Relaxed surfaces of Ni2VPb (I4/mmm)

Miller indices refer to the conventional cell with roughly a = 3.5 Å, c = 21.7 Å. A slab's termination, or an adsorbate's site, needn't be the most stable one. Unless it was free, the lattice is the bulk crystal's, which may come from another functional.

A (001) slab (4 Ni, 2 Pb and 2 V atoms), relaxed in r2SCAN:
8
Lattice="3.5473 0 0 0 3.5473 0 0 0 22.1727" pbc="T T F"
Pb 0 0 7.277
Ni 1.774 0 9.311
Ni 0 1.774 9.311
V 1.774 1.774 11.018
V 0 0 11.155
Ni 1.774 0 12.862
Ni 0 1.774 12.862
Pb 1.774 1.774 14.896

A (001) slab with H added as an adsorbate (1 H, 16 Ni, 8 Pb and 8 V atoms), relaxed in r2SCAN with the first 20 atoms held:
33
Lattice="7.0946 0 0 0 7.0946 0 0 0 22.1727" pbc="T T F"
Pb 0 0 6.027
Pb 3.547 0 6.027
Pb 0 3.547 6.027
Pb 3.547 3.547 6.027
Ni 1.774 0 8.061
Ni 5.321 0 8.061
Ni 0 1.774 8.061
Ni 3.547 1.774 8.061
Ni 1.774 3.547 8.061
Ni 5.321 3.547 8.061
Ni 0 5.321 8.061
Ni 3.547 5.321 8.061
V 1.774 1.774 9.768
V 5.321 1.774 9.768
V 1.774 5.321 9.768
V 5.321 5.321 9.768
V 0 0 9.905
V 3.547 0 9.905
V 0 3.547 9.905
V 3.547 3.547 9.905
Ni 3.547 1.773 11.613
Ni 1.773 3.547 11.613
Ni 5.322 3.547 11.613
Ni 3.547 5.322 11.613
Ni 1.789 0 11.654
Ni 5.306 0 11.654
Ni 0 1.789 11.654
Ni 0 5.306 11.654
H 0 0 11.904
Pb 1.816 1.816 13.681
Pb 5.278 1.816 13.681
Pb 1.816 5.278 13.681
Pb 5.278 5.278 13.681

A (001) slab with OH added as an adsorbate (1 H, 16 Ni, 1 O, 8 Pb and 8 V atoms), relaxed in r2SCAN with the first 20 atoms held:
34
Lattice="7.0946 0 0 0 7.0946 0 0 0 22.1727" pbc="T T F"
Pb 0 0 6.027
Pb 3.547 0 6.027
Pb 0 3.547 6.027
Pb 3.547 3.547 6.027
Ni 1.774 0 8.061
Ni 5.321 0 8.061
Ni 0 1.774 8.061
Ni 3.547 1.774 8.061
Ni 1.774 3.547 8.061
Ni 5.321 3.547 8.061
Ni 0 5.321 8.061
Ni 3.547 5.321 8.061
V 1.774 1.774 9.768
V 5.321 1.774 9.768
V 1.774 5.321 9.768
V 5.321 5.321 9.768
V 0 0 9.905
V 3.547 0 9.905
V 0 3.547 9.905
V 3.547 3.547 9.905
Ni 1.775 0 11.605
Ni 5.32 0 11.631
Ni 3.556 1.771 11.63
Ni 7.09 1.771 11.635
Ni 1.774 3.547 11.59
Ni 5.32 3.547 11.615
Ni 3.556 5.324 11.63
Ni 7.09 5.324 11.635
Pb 1.776 1.743 13.674
Pb 5.326 1.782 13.665
Pb 5.326 5.312 13.665
Pb 1.776 5.351 13.674
O 1.619 0 15.267
H 2.309 0 15.943

A (001) slab with OH added as an adsorbate (1 H, 16 Ni, 1 O, 8 Pb and 8 V atoms), relaxed in r2SCAN with the first 20 atoms held:
34
Lattice="7.0946 0 0 0 7.0946 0 0 0 22.1727" pbc="T T F"
Pb 0 0 6.027
Pb 3.547 0 6.027
Pb 0 3.547 6.027
Pb 3.547 3.547 6.027
Ni 1.774 0 8.061
Ni 5.321 0 8.061
Ni 0 1.774 8.061
Ni 3.547 1.774 8.061
Ni 1.774 3.547 8.061
Ni 5.321 3.547 8.061
Ni 0 5.321 8.061
Ni 3.547 5.321 8.061
V 1.774 1.774 9.768
V 5.321 1.774 9.768
V 1.774 5.321 9.768
V 5.321 5.321 9.768
V 0 0 9.905
V 3.547 0 9.905
V 0 3.547 9.905
V 3.547 3.547 9.905
Ni 1.774 0.007 11.622
Ni 5.316 0.024 11.62
Ni 0.007 1.774 11.622
Ni 3.538 1.777 11.627
Ni 1.777 3.538 11.627
Ni 5.323 3.547 11.623
Ni 0.024 5.316 11.62
Ni 3.547 5.323 11.623
Pb 5.366 5.366 13.624
Pb 1.765 1.765 13.66
Pb 5.299 1.844 13.675
Pb 1.844 5.299 13.675
O 4.512 4.512 15.44
H 4.894 4.894 16.238
